Relaxed crystal structures

RuSb2Te (P-1), relaxed in r2SCAN:
{"group": "P-1", "cell": {"a": 8.089, "b": 8.083, "c": 8.08, "alpha": 109.69, "beta": 109.64, "gamma": 109.05}, "sites": [["Ru", "1h", 0.5, 0.5, 0.5], ["Ru", "1d", 0.5, 0, 0], ["Ru", "1c", 0, 0.5, 0], ["Ru", "1b", 0, 0, 0.5], ["Te", "2i", 0.4914, 0.1524, 0.3384], ["Sb", "2i", 0.169, 0.8408, 0.3289], ["Te", "2i", 0.3395, 0.4932, 0.1534], ["Sb", "2i", 0.327, 0.1689, 0.841], ["Sb", "2i", 0.1533, 0.3404, 0.4937], ["Sb", "2i", 0.8471, 0.3403, 0.1869]]}

Os2SbAsTe2 (P21), relaxed in r2SCAN:
{"group": "P2_1", "cell": {"a": 6.53, "b": 6.461, "c": 6.62, "beta": 113.46}, "sites": [["Os", "2a", 0.2747, 0, 0.0403], ["Os", "2a", 0.7344, 0.0091, 0.4552], ["Sb", "2a", 0.1402, 0.643, 0.1357], ["As", "2a", 0.8607, 0.3678, 0.3632], ["Te", "2a", 0.344, 0.3695, 0.9349], ["Te", "2a", 0.6586, 0.6333, 0.5652]]}

IrOsSbTe3 (P21), relaxed in r2SCAN:
{"group": "P2_1", "cell": {"a": 6.446, "b": 6.444, "c": 6.446, "beta": 90.57}, "sites": [["Os", "2a", -0.0014, 0, 0.7503], ["Ir", "2a", 0.4996, 0.0008, 0.2476], ["Sb", "2a", 0.371, 0.3722, 0.1224], ["Te", "2a", 0.6252, 0.6235, 0.3733], ["Te", "2a", 0.125, 0.627, 0.6235], ["Te", "2a", 0.8734, 0.3715, 0.8793]]}

Ir2SbAsTe2 (P21), relaxed in r2SCAN:
{"group": "P2_1", "cell": {"a": 6.33, "b": 6.332, "c": 6.337, "beta": 91.01}, "sites": [["Ir", "2a", -0.0022, -0.0133, 0.7371], ["Ir", "2a", 0.5117, 0, 0.2502], ["Sb", "2a", 0.3739, 0.3699, 0.1237], ["Te", "2a", 0.6268, 0.6209, 0.3796], ["As", "2a", 0.1229, 0.6182, 0.6264], ["Te", "2a", 0.8791, 0.3734, 0.8671]]}

Ir2SbAsTe2 (Pc), relaxed in r2SCAN:
{"group": "Pc", "cell": {"a": 6.327, "b": 6.342, "c": 6.336, "beta": 91.07}, "sites": [["Ir", "2a", 0, 0.7644, 0], ["Ir", "2a", 0.5139, 0.2465, 0.0133], ["Sb", "2a", 0.3769, 0.119, 0.3777], ["Te", "2a", 0.6299, 0.3704, 0.634], ["As", "2a", 0.8772, 0.8785, 0.632], ["Te", "2a", 0.1211, 0.6331, 0.3916]]}

Os2SbAsTe2 (P-1), relaxed in r2SCAN:
{"group": "P-1", "cell": {"a": 6.542, "b": 6.466, "c": 6.628, "alpha": 91.54, "beta": 113.46, "gamma": 88.73}, "sites": [["Os", "2i", 0.2809, -0.0004, 0.3005], ["Os", "2i", 0.7234, 0.51, 0.2133], ["Sb", "2i", 0.347, 0.3537, 0.1713], ["As", "2i", 0.6428, 0.8529, 0.3339], ["Te", "2i", 0.1473, 0.6313, 0.377], ["Te", "2i", 0.8431, 0.1239, 0.1298]]}
